Relaxed point defects in Ga3AlAs4 (P-43m)

Each is one defect in a periodic cell, named by the atoms that it adds and removes. Nearby atoms may have rearranged, and its site needn't be the most stable one. Unless it was free, the lattice is the bulk crystal's, which may come from another functional.

One As vacancy (Al6As23Ga18, charge +3), relaxed in r2SCAN:
47
Lattice="-5.6707 -5.6707 5.6707 -5.6707 5.6707 5.6707 -5.6707 0 -11.3414" pbc="T T T"
As -7.118 -1.443 -9.883
As -7.118 1.383 -7.066
Ga -8.204 -2.529 -5.975
Al -11.343 0.025 -5.666
Al -5.634 0.033 -5.648
Ga -8.537 2.82 -5.637
As -9.923 1.398 -4.252
As -7.051 -1.4 -4.218
Ga -11.304 2.823 -2.867
Ga -8.499 0.028 -2.842
Ga -2.843 -0.024 -2.846
Ga -5.637 2.809 -2.815
Ga -11.645 -2.529 -2.544
As -7.062 -4.214 -1.401
As -15.559 -1.439 -1.439
As -9.875 -1.401 -1.396
As -4.252 -1.416 -1.418
As -12.726 1.384 -1.444
As -7.081 1.414 -1.426
As -9.951 4.228 -1.391
Ga -8.506 -2.854 0.041
Al -11.297 0.035 0.033
Al -5.686 -0.019 -0.016
Ga -8.471 2.809 0.022
As -9.905 -4.255 1.432
As -12.714 -1.45 1.376
As -7.086 -1.421 1.413
As -9.883 1.409 1.438
As -4.287 1.413 1.398
As -7.083 4.262 1.414
Ga -5.668 -2.848 2.789
Ga -2.874 0.037 2.796
Ga -11.281 2.816 2.824
Ga -5.696 2.816 2.814
Ga -8.485 -0.023 2.85
Ga -13.875 -0.296 3.119
As -7.112 -4.205 4.23
As -4.3 -1.399 4.226
As -9.922 -1.414 4.254
As -7.084 1.413 4.254
Al -5.974 5.382 5.375
Ga -8.522 2.814 5.643
Ga -8.56 -2.852 5.675
Al -11.327 -0.013 5.677
As -7.129 -1.395 7.047
As -9.932 1.425 7.071
Ga -8.545 0.037 8.481

One As vacancy (Al6As23Ga18, charge -3), loosely relaxed in r2SCAN:
47
Lattice="-5.6707 -5.6707 5.6707 -5.6707 5.6707 5.6707 -5.6707 0 -11.3414" pbc="T T T"
As -6.906 -1.246 -9.935
Ga -8.471 -0.024 -8.489
As -7.09 1.413 -7.07
Ga -8.844 -3.178 -5.669
Al -5.726 -0.087 -5.661
Ga -8.489 2.843 -5.69
Al -10.642 -4.982 -4.976
As -7.221 -1.562 -4.33
As -9.921 1.425 -4.257
As -4.243 1.359 -4.245
Ga -11.339 -3.191 -3.19
Ga -5.734 -2.855 -2.85
Ga -8.531 -0.077 -2.867
Ga -5.666 2.809 -2.868
Ga -14.175 -0.026 -2.824
Ga -11.352 2.845 -2.821
Ga -2.741 0.048 -2.744
As -10.005 -1.569 -1.572
As -4.254 -1.414 -1.418
As -12.755 1.414 -1.445
As -7.098 1.384 -1.427
As -9.9 4.23 -1.395
As -15.598 -1.236 -1.229
Ga -8.546 -2.876 -0.086
Al -11.359 -0.092 -0.094
Al -5.655 0.025 0.027
Ga -8.51 2.822 0.018
As -12.743 -1.442 1.423
As -7.129 -1.429 1.373
As -9.957 1.374 1.381
As -7.059 4.269 1.439
As -4.229 1.467 1.455
Ga -14.489 0.025 2.514
Ga -5.717 -2.824 2.845
Ga -8.517 0.013 2.82
Ga -5.605 2.946 2.936
As -12.869 1.331 4.134
As -9.937 -1.418 4.238
As -4.266 -1.404 4.222
As -7.085 1.458 4.249
As -6.92 -4.274 4.418
Ga -8.47 -2.819 5.633
Al -11.365 0.042 5.627
Al -5.676 0.003 5.659
Ga -8.418 2.938 5.727
As -7.104 -1.404 7.079
As -9.917 1.452 7.078

One As vacancy (Al6As23Ga18, charge +1), relaxed in r2SCAN:
47
Lattice="-5.6707 -5.6707 5.6707 -5.6707 5.6707 5.6707 -5.6707 0 -11.3414" pbc="T T T"
As -7.078 1.344 -7.058
As -9.909 4.247 -7.048
Ga -8.235 -2.598 -5.917
Al -11.328 0.024 -5.661
Ga -8.475 2.824 -5.67
Al -5.58 -0.014 -5.643
As -9.919 1.421 -4.254
As -7.047 -1.404 -4.216
As -12.722 4.245 -4.237
Ga -8.506 0.029 -2.847
Ga -2.766 -0.018 -2.759
Ga -11.341 2.824 -2.816
Ga -5.689 2.843 -2.83
Ga -11.599 -2.585 -2.566
As -9.921 4.265 -1.463
As -9.868 -1.412 -1.388
As -4.252 -1.434 -1.406
As -12.762 1.348 -1.446
As -7.076 1.403 -1.407
Ga -8.462 -2.913 -0.015
Al -11.342 -0.018 0.037
Al -5.663 -0.023 0.019
Ga -8.491 2.859 -0.026
Al -16.712 0.012 0.301
As -7.079 -1.464 1.416
As -12.791 -1.407 1.417
As -9.91 1.429 1.4
As -4.257 1.424 1.431
As -7.076 4.263 1.415
As -9.877 -4.254 1.474
Ga -14.575 0.07 2.428
Ga -5.694 -2.904 2.845
Ga -8.509 -0.027 2.807
Ga -2.828 -0.016 2.797
Ga -11.342 2.776 2.87
Ga -5.681 2.85 2.855
As -12.918 1.329 4.078
As -9.917 -1.431 4.247
As -4.29 -1.422 4.236
As -7.087 1.396 4.24
As -6.94 -4.321 4.412
Ga -8.501 -2.88 5.649
Al -11.411 -0.002 5.579
Ga -8.481 2.832 5.658
As -9.965 1.414 7.03
As -7.115 -1.4 7.056
Ga -8.592 -0.009 8.477

One As vacancy (Al6As23Ga18, charge -1), relaxed in r2SCAN:
47
Lattice="-5.6707 -5.6707 5.6707 -5.6707 5.6707 5.6707 -5.6707 0 -11.3414" pbc="T T T"
As -7.125 -1.386 -9.853
Ga -8.581 -0.13 -8.325
As -7.165 1.415 -7.075
As -9.912 -1.649 -6.838
Al -5.657 0.001 -5.757
Ga -8.542 2.882 -5.668
Al -11.363 -0.063 -5.614
Al -11.411 -5.296 -5.261
Ga -8.394 -3.273 -5.292
As -7.018 -1.449 -4.289
As -9.925 1.41 -4.252
Ga -11.454 -3.311 -3.268
Ga -8.496 -0.073 -2.88
Ga -14.194 -0.002 -2.755
Ga -2.823 0.02 -2.822
Ga -11.302 2.887 -2.832
As -9.951 -1.661 -1.671
As -9.829 4.469 -1.644
As -7.091 1.403 -1.453
As -4.222 -1.389 -1.389
As -12.673 1.399 -1.422
As -15.689 -1.207 -1.19
Al -11.235 -0.137 -0.176
Ga -8.492 -2.846 -0.076
Ga -8.497 2.934 -0.12
Al -5.675 0.037 0.04
As -12.694 -1.404 1.333
As -9.9 1.421 1.296
As -9.913 -4.255 1.385
As -7.088 -1.429 1.415
As -7.08 4.275 1.419
As -4.277 1.416 1.543
Ga -14.076 0.396 2.367
Ga -11.348 -2.833 2.797
Ga -8.5 0.037 2.796
Ga -11.262 2.861 2.823
Ga -5.688 -2.843 2.902
Ga -5.674 2.932 2.951
As -9.953 -1.394 4.228
As -12.709 1.438 4.19
As -7.129 -4.229 4.317
As -7.078 1.408 4.289
Ga -8.581 -2.809 5.692
Al -11.345 0.023 5.656
Ga -8.491 2.848 5.708
As -7.16 -1.44 7.13
As -9.932 1.427 7.118

One As vacancy (Al6As23Ga18, charge -2, atomic moments summing to 0.5 μB), loosely relaxed in r2SCAN:
47
Lattice="-5.6707 -5.6707 5.6707 -5.6707 5.6707 5.6707 -5.6707 0 -11.3414" pbc="T T T"
As -6.999 -1.287 -9.912
Ga -8.536 -0.081 -8.407
As -7.147 1.411 -7.056
As -9.911 -1.546 -6.967
Al -5.722 -0.061 -5.693
Al -11.346 -0.041 -5.65
Ga -8.523 2.874 -5.659
Ga -8.686 -3.381 -5.437
Al -11.13 -5.134 -5.27
As -7.155 -1.557 -4.32
As -4.265 1.393 -4.265
As -12.775 -1.456 -4.235
As -9.925 1.413 -4.248
Ga -11.371 -3.325 -3.21
Ga -8.512 -0.095 -2.876
Ga -5.661 -2.822 -2.849
Ga -14.142 -0.016 -2.801
Ga -2.805 0.028 -2.801
Ga -11.315 2.882 -2.83
As -9.975 -1.634 -1.615
As -9.864 4.379 -1.522
As -4.234 -1.401 -1.404
As -12.694 1.408 -1.435
As -7.1 1.392 -1.449
As -15.634 -1.217 -1.23
Ga -8.512 -2.851 -0.061
Al -11.29 -0.119 -0.133
Ga -8.505 2.885 -0.063
Al -5.665 0.039 0.025
As -9.924 1.405 1.339
As -12.742 -1.387 1.392
As -7.1 -1.417 1.397
As -7.071 4.273 1.428
As -4.253 1.442 1.496
Ga -14.256 0.33 2.503
Ga -11.358 -2.827 2.802
Ga -8.505 0.032 2.808
Ga -5.681 -2.814 2.861
Ga -5.645 2.937 2.938
As -9.941 -1.402 4.238
As -12.739 1.413 4.219
As -7.051 -4.235 4.317
As -7.076 1.431 4.274
Ga -8.525 -2.814 5.663
Al -11.327 0.033 5.668
Ga -8.438 2.902 5.716
As -9.893 1.446 7.105

One Ga vacancy (Al6As24Ga17, charge -3), relaxed in r2SCAN:
47
Lattice="-5.6707 -5.6707 5.6707 -5.6707 5.6707 5.6707 -5.6707 0 -11.3414" pbc="T T T"
As -7.074 -1.405 -9.93
Ga -8.433 0.033 -8.415
As -6.921 1.535 -7.236
As -9.914 -1.415 -7.066
Al -5.76 0.03 -5.714
Ga -8.43 2.732 -5.738
Ga -8.579 -2.94 -5.611
As -7.122 -1.421 -4.257
As -9.916 1.405 -4.266
As -4.263 1.413 -4.275
As -10.091 -4.131 -4.109
As -12.612 -1.549 -4.131
Ga -14.096 -0.059 -2.911
Ga -5.705 -2.831 -2.842
Ga -8.583 -0.058 -2.765
Ga -2.835 0.022 -2.839
Ga -11.339 2.817 -2.839
As -10.068 -1.545 -1.543
As -7.128 -4.256 -1.43
As -15.558 -1.419 -1.419
As -4.26 -1.411 -1.42
As -12.761 1.406 -1.412
As -7.089 1.416 -1.418
As -9.935 4.266 -1.416
Ga -8.575 -2.756 -0.06
Al -11.282 -0.053 -0.059
Al -16.92 0.031 0.04
Al -5.659 0.025 0.018
Ga -8.514 2.847 -0.011
As -12.765 -1.416 1.392
As -7.087 -1.412 1.413
As -9.936 1.424 1.411
As -4.212 1.418 1.423
As -7.079 4.259 1.416
Ga -14.251 0.033 2.735
Ga -11.351 -2.825 2.815
Ga -8.506 0.018 2.833
Ga -5.635 2.839 2.839
Ga -5.659 -2.825 2.852
As -7.075 -4.261 4.269
As -9.923 -1.411 4.256
As -7.074 1.423 4.255
Ga -8.432 -2.758 5.721
Al -5.728 -0.054 5.727
Al -11.352 0.026 5.651
Ga -8.495 2.846 5.676
As -9.92 1.416 7.086

One Ga vacancy (Al6As24Ga17, charge -2, atomic moments summing to 0.5 μB), relaxed in r2SCAN:
47
Lattice="-5.6707 -5.6707 5.6707 -5.6707 5.6707 5.6707 -5.6707 0 -11.3414" pbc="T T T"
As -7.079 -1.394 -9.921
Ga -8.443 0.016 -8.394
As -6.942 1.525 -7.237
As -9.929 -1.436 -7.061
Al -5.773 0.023 -5.734
Ga -8.432 2.715 -5.744
Ga -8.585 -2.952 -5.609
Al -11.367 -0.024 -5.639
As -7.114 -1.439 -4.274
As -9.922 1.426 -4.271
As -4.273 1.386 -4.286
As -10.061 -4.136 -4.093
As -12.653 -1.444 -4.146
Ga -14.142 -0.022 -2.865
Ga -5.709 -2.834 -2.836
Ga -8.529 -0.017 -2.845
Ga -2.833 0.016 -2.835
Ga -11.341 2.832 -2.838
As -9.991 -1.426 -1.5
As -15.562 -1.425 -1.406
As -4.255 -1.421 -1.419
As -12.773 1.428 -1.417
As -7.077 1.421 -1.428
As -9.93 4.276 -1.426
Ga -8.568 -2.83 -0.067
Al -11.349 -0.02 -0.034
Al -5.662 0.015 0.01
Ga -8.521 2.842 -0.022
Al -16.911 0.032 0.064
As -12.763 -1.446 1.388
As -7.11 -1.421 1.394
As -9.937 1.42 1.412
As -4.214 1.391 1.434
As -7.085 4.253 1.412
Ga -14.236 0.016 2.72
Ga -11.323 -2.826 2.812
Ga -8.506 0.011 2.833
Ga -5.628 2.845 2.827
Ga -5.684 -2.828 2.855
As -12.789 1.385 4.231
As -7.071 1.429 4.242
As -7.071 -4.274 4.287
As -9.902 -1.424 4.271
Ga -8.427 -2.801 5.749
Al -11.343 0.012 5.658
Ga -8.488 2.841 5.683
As -9.937 1.427 7.092

One Al vacancy (Al5As24Ga18, charge -3), relaxed in r2SCAN:
47
Lattice="-5.6707 -5.6707 5.6707 -5.6707 5.6707 5.6707 -5.6707 0 -11.3414" pbc="T T T"
Ga -8.438 -0.1 -8.569
As -9.92 -1.423 -7.088
As -7.096 1.417 -7.11
Ga -8.575 2.873 -5.766
Al -5.681 0.009 -5.689
Ga -8.579 -2.896 -5.604
As -10.068 -4.395 -4.391
As -12.595 4.391 -4.413
As -7.091 -1.416 -4.256
As -9.932 1.431 -4.251
Ga -11.28 -2.895 -2.905
Ga -11.439 2.878 -2.89
Ga -5.662 -2.807 -2.814
Ga -8.514 0.013 -2.844
Ga -2.769 0.077 -2.779
As -7.089 -4.25 -1.417
As -9.935 -1.41 -1.423
As -4.221 -1.411 -1.402
As -12.785 1.415 -1.421
As -7.079 1.424 -1.415
As -9.934 4.255 -1.436
Ga -8.506 -2.815 0
Al -11.367 0.009 -0.009
Al -5.643 0.011 0.012
Ga -8.507 2.861 -0.003
As -9.923 -4.251 1.416
As -12.79 -1.413 1.402
As -7.074 -1.411 1.423
As -9.931 1.425 1.415
As -4.222 1.418 1.422
As -7.081 4.253 1.433
Ga -11.349 -2.808 2.814
Ga -8.497 0.012 2.841
Ga -14.241 0.076 2.776
Ga -5.725 -2.896 2.9
Ga -5.577 2.878 2.885
As -7.079 1.429 4.25
As -9.92 -1.415 4.256
As -6.938 -4.397 4.387
As -4.417 4.393 4.407
Ga -8.428 -2.898 5.598
Al -11.334 0.008 5.687
Al -5.671 -0.008 5.672
Ga -8.438 2.872 5.76
As -7.091 -1.426 7.088
As -9.915 1.415 7.103
Ga -8.571 -0.099 8.564

One Al vacancy (Al5As24Ga18, charge -2, atomic moments summing to 0.6 μB), loosely relaxed in r2SCAN:
47
Lattice="-5.6707 -5.6707 5.6707 -5.6707 5.6707 5.6707 -5.6707 0 -11.3414" pbc="T T T"
As -7.099 1.384 -7.109
As -10.057 4.388 -6.918
Ga -8.563 2.855 -5.78
Ga -8.534 -2.852 -5.694
Al -5.654 0.007 -5.686
As -12.607 4.378 -4.4
As -9.987 -4.271 -4.329
As -7.086 -1.418 -4.266
As -9.929 1.439 -4.262
As -4.231 1.409 -4.236
Ga -11.367 -2.862 -2.871
Ga -8.52 0.01 -2.857
Ga -11.449 2.863 -2.9
Ga -5.661 -2.816 -2.821
Ga -2.75 0.052 -2.743
As -7.111 -4.259 -1.439
As -9.935 -1.417 -1.428
As -4.216 -1.428 -1.397
As -12.784 1.393 -1.438
As -7.086 1.419 -1.42
As -9.947 4.225 -1.441
Ga -8.507 -2.823 -0.001
Al -11.371 0.003 -0.005
Al -5.638 0.014 -0.001
Ga -8.5 2.858 0.005
As -12.783 -1.446 1.389
As -7.078 -1.4 1.406
As -9.927 1.417 1.412
As -4.22 1.419 1.42
As -7.075 4.247 1.457
Ga -11.341 -2.82 2.821
Ga -2.773 -0.112 2.76
Ga -14.232 -0.012 2.778
Ga -8.493 0.012 2.848
Ga -5.718 -2.872 2.877
Ga -5.565 2.88 2.901
As -4.263 -1.409 4.232
As -9.938 -1.401 4.258
As -7.078 1.443 4.258
As -6.945 -4.312 4.399
Ga -8.463 -2.865 5.616
Al -11.356 0.007 5.691
Al -5.671 -0.002 5.669
Ga -8.445 2.861 5.777
As -7.108 -1.409 7.077
As -9.932 1.407 7.114
Ga -8.583 -0.111 8.562

One interstitial As atom (Al6As25Ga18, charge +1), relaxed in r2SCAN:
49
Lattice="-5.6707 -5.6707 5.6707 -5.6707 5.6707 5.6707 -5.6707 0 -11.3414" pbc="T T T"
As -6.966 1.26 -7.213
Ga -8.505 -2.792 -5.672
Al -5.589 -0.061 -5.681
Ga -8.57 1.907 -5.615
As -9.136 4.095 -5.112
As -7.052 -1.416 -4.26
As -9.947 -4.128 -4.216
As -10.115 1.01 -4.041
Ga -11.249 2.913 -2.912
Ga -5.619 -2.778 -2.827
Ga -11.374 -2.701 -2.823
Ga -2.804 0.051 -2.84
Ga -8.435 -0.14 -2.711
As -12.716 1.544 -1.46
As -9.82 4.281 -1.451
As -4.218 -1.344 -1.439
As -7.078 1.452 -1.442
As -7.039 -4.101 -1.331
As -9.935 -1.428 -1.314
Al -11.25 0.191 -0.065
Al -5.664 0.035 -0.027
Ga -8.43 2.891 0.001
Ga -8.504 -2.795 0.094
As -9.924 -4.25 1.412
As -7.076 -1.348 1.415
As -4.251 1.42 1.403
As -9.856 1.517 1.423
As -7.032 4.313 1.42
As -12.615 -1.063 1.499
Ga -2.816 -0.066 2.728
Ga -11.359 -2.815 2.783
Ga -5.666 -2.788 2.793
Ga -8.477 0.057 2.819
Ga -5.639 2.841 2.822
Ga -14.14 0.231 2.951
As -7.133 -4.127 4.221
As -9.961 -1.35 4.194
As -4.231 -1.409 4.209
As -7.057 1.449 4.255
Al -5.707 -5.484 5.638
Ga -8.608 -2.804 5.625
Al -5.757 -0.12 5.611
Ga -8.483 2.899 5.603
Al -11.317 0.063 5.659
As -9.905 1.523 7.014
As -7.022 4.275 6.984
As -7.188 -1.43 7.056
Ga -8.403 0.2 8.38
As -10.005 -1.063 9.693

One interstitial As atom (Al6As25Ga18, charge +3), loosely relaxed in r2SCAN:
49
Lattice="-5.6707 -5.6707 5.6707 -5.6707 5.6707 5.6707 -5.6707 0 -11.3414" pbc="T T T"
As -7.099 1.39 -7.093
Ga -8.694 -2.727 -5.882
Al -5.665 -0.004 -5.696
Ga -8.54 2.808 -5.713
As -9.942 -4.274 -4.272
As -7.111 -1.435 -4.261
As -9.929 1.387 -4.275
As -4.258 1.383 -4.266
As -12.754 4.251 -4.249
Ga -2.787 0.02 -2.857
Ga -11.354 2.803 -2.876
Ga -11.387 -2.842 -2.844
Ga -8.556 0 -2.819
Ga -5.643 2.812 -2.838
Ga -5.488 -2.718 -2.679
As -9.913 -1.484 -1.471
As -12.791 1.379 -1.456
As -7.092 1.395 -1.456
As -10.005 4.138 -1.357
As -4.146 -1.315 -1.32
Al -11.291 -0.104 -0.085
Ga -8.541 -2.845 -0.005
Al -5.691 0.031 0.014
Ga -8.474 2.81 -0.01
As -12.773 -1.458 1.403
As -7.11 -1.428 1.372
As -9.916 1.388 1.418
As -4.259 1.437 1.392
As -12.787 1.543 1.432
As -7.091 4.249 1.391
Ga -5.708 -2.869 2.774
Ga -2.834 0.033 2.777
Ga -5.689 2.812 2.803
Ga -14.306 -0.18 2.92
Ga -8.504 -0.075 2.867
As -4.372 -1.318 4.115
As -7.065 -4.251 4.25
As -9.915 -1.469 4.246
As -12.779 1.385 4.235
As -7.12 1.421 4.214
As -4.285 4.199 4.232
Al -11.303 -0.054 5.643
Al -5.677 5.614 5.615
Ga -8.495 -2.859 5.657
Al -5.723 0.024 5.652
Ga -8.479 2.805 5.69
As -7.091 -1.426 7.067
As -9.93 1.401 7.066
Ga -8.578 -0.085 8.477

One interstitial As atom (Al6As25Ga18, charge -1), loosely relaxed in r2SCAN:
49
Lattice="-5.6707 -5.6707 5.6707 -5.6707 5.6707 5.6707 -5.6707 0 -11.3414" pbc="T T T"
As -7.115 1.381 -7.21
Ga -8.508 -2.79 -5.695
Ga -8.519 2.79 -5.736
Al -5.689 0.09 -5.649
As -7.094 -1.359 -4.273
As -9.922 1.474 -4.266
As -10.037 -4.032 -4.201
As -4.148 1.343 -4.177
Ga -8.513 0.029 -2.871
Ga -11.345 2.944 -2.909
Ga -5.704 -2.775 -2.836
Ga -11.435 -2.663 -2.8
Ga -2.73 -0.054 -2.805
Ga -5.559 2.69 -2.603
As -12.718 1.537 -1.5
As -4.255 -1.389 -1.419
As -9.943 -1.289 -1.421
As -9.973 4.306 -1.379
As -7.09 -4.119 -1.312
As -7.142 1.384 -1.343
Al -11.462 0.036 0.04
Al -5.688 -0.007 0.024
Al -16.901 0.056 -0.004
Ga -8.583 2.84 0.011
Ga -8.582 -2.742 0.06
As -11.982 -2.294 0.967
As -13.69 -0.489 0.963
As -10.003 1.43 1.446
As -4.236 1.412 1.376
As -7.081 4.216 1.38
As -7.117 -1.371 1.459
Ga -2.799 -0.034 2.725
Ga -5.689 -2.783 2.845
Ga -8.539 0.04 2.842
Ga -5.65 2.839 2.763
Ga -14.332 0.27 3.069
As -4.241 -1.361 4.216
As -7.08 1.449 4.205
As -7.042 -4.236 4.263
As -9.908 -1.371 4.316
Al -5.655 0.059 5.64
Ga -8.501 2.843 5.62
Ga -8.474 -2.812 5.68
Al -11.361 0.042 5.699
As -7.057 4.287 6.961
As -7.124 -1.304 7.058
As -9.947 1.488 7.079
Ga -8.517 0.097 8.488
As -9.929 -1.411 9.83

One interstitial As atom (Al6As25Ga18, charge -3), loosely relaxed in r2SCAN:
49
Lattice="-5.6707 -5.6707 5.6707 -5.6707 5.6707 5.6707 -5.6707 0 -11.3414" pbc="T T T"
As -7.098 1.403 -7.081
As -9.845 -1.527 -7.009
Ga -8.529 2.829 -5.663
Ga -8.221 -2.94 -5.56
Al -11.284 -0.085 -5.624
Al -5.788 -0.04 -5.56
As -9.924 -4.288 -4.315
As -4.28 1.411 -4.262
As -10.029 1.49 -4.237
As -7.397 -1.032 -4.022
Ga -11.314 -2.899 -2.878
Ga -2.903 0.007 -2.814
Ga -11.477 2.829 -2.828
Ga -6.011 -2.586 -2.682
Ga -8.685 0.291 -2.587
As -12.885 1.208 -1.693
As -7.199 -4.266 -1.374
As -10.022 -1.437 -1.404
As -4.323 -1.402 -1.379
As -7.005 1.589 -1.373
As -10.027 4.256 -1.375
Ga -8.545 -2.816 0.043
Al -11.476 -0.001 -0.046
Ga -8.487 2.912 0.035
Al -5.77 0.024 0.051
As -11.432 2.232 0.824
As -9.191 0.802 0.951
As -12.808 -1.408 1.427
As -1.479 -1.387 1.407
As -7.017 -1.519 1.498
As -4.301 1.391 1.454
As -7.12 4.28 1.479
Ga -11.331 -2.812 2.773
Ga -14.283 -0.025 2.846
Ga -5.584 -2.928 2.884
Ga -2.888 -0.022 2.889
Ga -5.719 2.799 2.854
Ga -8.406 -0.059 2.978
As -7.105 -4.296 4.243
As -4.28 4.231 4.219
As -9.947 -1.44 4.273
As -7.053 1.394 4.35
Ga -8.552 -2.934 5.642
Al -11.425 -0.014 5.639
Ga -8.55 2.823 5.675
Al -5.684 5.647 5.661
As -7.092 -1.553 7.01
As -9.974 1.356 7.012
Ga -8.582 -0.138 8.302

One interstitial As atom (Al6As25Ga18, charge +2, atomic moments summing to 0.6 μB), loosely relaxed in r2SCAN:
49
Lattice="-5.6707 -5.6707 5.6707 -5.6707 5.6707 5.6707 -5.6707 0 -11.3414" pbc="T T T"
As -6.913 1.255 -7.266
Ga -8.496 -2.769 -5.682
Al -5.573 -0.05 -5.67
Ga -8.468 1.99 -5.703
As -9.274 4.114 -4.966
As -7.044 -1.405 -4.266
As -9.915 -4.153 -4.248
As -10.057 1.141 -4.093
Ga -11.324 -2.705 -2.861
Ga -5.615 -2.775 -2.831
Ga -2.813 0.046 -2.846
Ga -5.655 2.816 -2.845
Ga -11.322 2.928 -2.849
Ga -8.41 -0.093 -2.743
As -9.924 -1.4 -1.363
As -4.218 -1.351 -1.433
As -7.068 1.446 -1.42
As -12.736 1.515 -1.437
As -9.828 4.271 -1.443
As -7.026 -4.108 -1.341
Al -11.275 0.149 -0.061
Al -5.644 0.038 -0.017
Ga -8.446 2.873 0.005
Ga -8.491 -2.775 0.06
As -9.907 -4.232 1.397
As -7.068 -1.341 1.408
As -9.882 1.492 1.417
As -4.241 1.454 1.404
As -7.05 4.307 1.418
As -12.637 -1.17 1.489
Ga -2.845 -0.049 2.727
Ga -5.667 -2.779 2.79
Ga -8.493 0.043 2.807
Ga -5.691 2.818 2.814
Ga -14.125 0.207 2.958
As -7.137 -4.124 4.202
As -9.955 -1.35 4.201
As -4.235 -1.398 4.212
As -7.09 1.442 4.248
Al -5.751 -5.48 5.633
Ga -8.572 -2.778 5.629
Al -5.737 -0.068 5.594
Ga -8.503 2.874 5.62
Al -11.323 0.048 5.664
As -9.918 1.491 7.045
As -7.053 4.274 6.996
As -7.14 -1.403 7.066
Ga -8.416 0.161 8.416
As -9.999 -1.149 9.747

One interstitial Ga atom (Al6As24Ga19, charge +3), relaxed in r2SCAN:
49
Lattice="-5.6707 -5.6707 5.6707 -5.6707 5.6707 5.6707 -5.6707 0 -11.3414" pbc="T T T"
As -7.061 1.386 -7.096
Ga -8.482 -2.686 -5.658
Al -11.325 0.016 -5.676
Ga -8.486 2.732 -5.66
Al -5.648 0.02 -5.64
As -9.938 -4.218 -4.218
As -7.035 -1.392 -4.215
As -9.918 1.391 -4.221
Ga -11.236 2.949 -2.916
Ga -8.463 0.009 -2.821
Ga -2.835 0.003 -2.813
Ga -11.418 -2.72 -2.723
Ga -5.54 2.75 -2.718
As -7.041 -4.214 -1.386
As -9.859 -1.416 -1.409
As -4.246 -1.399 -1.407
As -12.711 1.439 -1.422
As -7.079 1.424 -1.398
As -9.91 4.25 -1.364
Ga -8.467 -2.826 0.033
Ga -14.171 0.029 0.023
Al -11.198 0.022 0.017
Al -5.654 0.003 0.011
Al -0.108 0.024 0.011
Ga -8.47 2.838 0.023
As -9.891 -4.244 1.415
As -12.712 -1.417 1.434
As -7.064 -1.401 1.425
As -1.45 -1.419 1.434
As -4.23 1.431 1.416
As -7.086 4.295 1.422
As -9.874 1.447 1.454
Ga -5.777 2.745 2.741
Ga -5.675 -2.819 2.839
Ga -8.47 -0.001 2.836
Ga -2.85 0.014 2.838
Ga -11.303 2.844 2.853
Ga -14.147 0.02 2.976
As -7.1 -4.222 4.24
As -4.263 -1.394 4.241
As -9.891 -1.376 4.271
As -7.088 1.424 4.286
As -4.255 4.256 4.256
Ga -8.506 -2.828 5.667
Al -11.322 0.008 5.683
Ga -8.517 2.849 5.658
As -7.064 -1.42 7.06
As -9.936 1.459 7.083
Ga -8.496 0.022 8.386

One interstitial Ga atom (Al6As24Ga19, charge +1), relaxed in r2SCAN:
49
Lattice="-5.6707 -5.6707 5.6707 -5.6707 5.6707 5.6707 -5.6707 0 -11.3414" pbc="T T T"
As -7.086 -1.392 -9.912
As -7.097 1.424 -7.082
Ga -8.627 -2.718 -5.809
Ga -8.534 2.82 -5.675
Al -5.689 0.028 -5.649
As -9.958 -4.248 -4.247
As -7.106 -1.382 -4.233
As -9.939 1.417 -4.242
As -4.253 1.42 -4.242
Ga -11.374 2.819 -2.851
Ga -11.373 -2.821 -2.829
Ga -8.533 0.023 -2.808
Ga -2.799 0.045 -2.833
Ga -5.663 2.818 -2.809
Ga -5.536 -2.719 -2.709
As -12.792 1.411 -1.46
As -7.101 -4.253 -1.38
As -9.925 -1.436 -1.428
As -7.096 1.419 -1.403
As -4.177 -1.305 -1.327
As -10.017 4.156 -1.317
Ga -8.529 -2.824 0.014
Al -11.318 -0.032 -0.023
Al -5.683 0.045 0.041
Al -0.012 -0.002 -0.016
Ga -8.477 2.824 0.043
As -12.777 -1.467 1.438
As -7.1 -1.405 1.408
As -4.257 1.465 1.421
As -7.082 4.275 1.431
As -9.885 1.415 1.454
Ga -12.826 1.482 1.485
Ga -5.689 -2.818 2.808
Ga -2.832 0.049 2.804
Ga -5.677 2.852 2.847
Ga -8.491 -0.02 2.872
Ga -14.304 -0.142 2.962
As -4.337 -1.307 4.171
As -7.069 -4.217 4.259
As -9.925 -1.419 4.26
As -7.105 1.447 4.259
As -4.266 4.254 4.262
Ga -8.507 -2.82 5.668
Al -11.323 -0.006 5.68
Al -5.709 0.041 5.682
Ga -8.491 2.854 5.699
As -7.097 -1.405 7.084
As -9.929 1.439 7.084
Ga -8.547 -0.021 8.488

One interstitial Al atom (Al7As24Ga18, charge +3), relaxed in r2SCAN:
49
Lattice="-5.6707 -5.6707 5.6707 -5.6707 5.6707 5.6707 -5.6707 0 -11.3414" pbc="T T T"
As -7.061 1.388 -7.096
Ga -8.485 -2.691 -5.658
Al -11.327 0.02 -5.676
Ga -8.486 2.734 -5.661
Al -5.648 0.021 -5.639
As -9.924 -4.231 -4.232
As -7.041 -1.391 -4.219
As -9.915 1.393 -4.223
Ga -11.241 2.938 -2.908
Ga -8.462 0.013 -2.819
Ga -2.833 0.004 -2.814
Ga -11.409 -2.732 -2.736
Ga -5.544 2.756 -2.724
As -7.045 -4.215 -1.388
As -15.598 -1.408 -1.408
As -9.86 -1.418 -1.413
As -4.244 -1.399 -1.407
As -12.723 1.433 -1.413
As -7.078 1.429 -1.396
As -9.913 4.253 -1.368
Ga -8.466 -2.823 0.033
Al -14.162 0.013 0.015
Al -11.194 0.023 0.016
Al -5.654 0.004 0.009
Al -0.112 0.023 0.011
Ga -8.471 2.842 0.024
As -9.89 -4.242 1.415
As -12.716 -1.409 1.43
As -7.063 -1.399 1.427
As -1.448 -1.419 1.439
As -4.231 1.43 1.416
As -7.083 4.291 1.426
As -9.876 1.449 1.455
Ga -5.767 2.75 2.75
Ga -5.672 -2.818 2.839
Ga -8.472 0.001 2.837
Ga -2.85 0.015 2.84
Ga -11.307 2.848 2.853
Ga -14.147 0.019 2.973
As -7.099 -4.22 4.241
As -4.263 -1.393 4.245
As -9.895 -1.376 4.271
As -7.089 1.426 4.284
Ga -8.508 -2.826 5.668
Al -11.326 0.007 5.684
Ga -8.515 2.85 5.661
As -7.064 -1.418 7.062
As -9.934 1.456 7.083
Ga -8.5 0.019 8.389
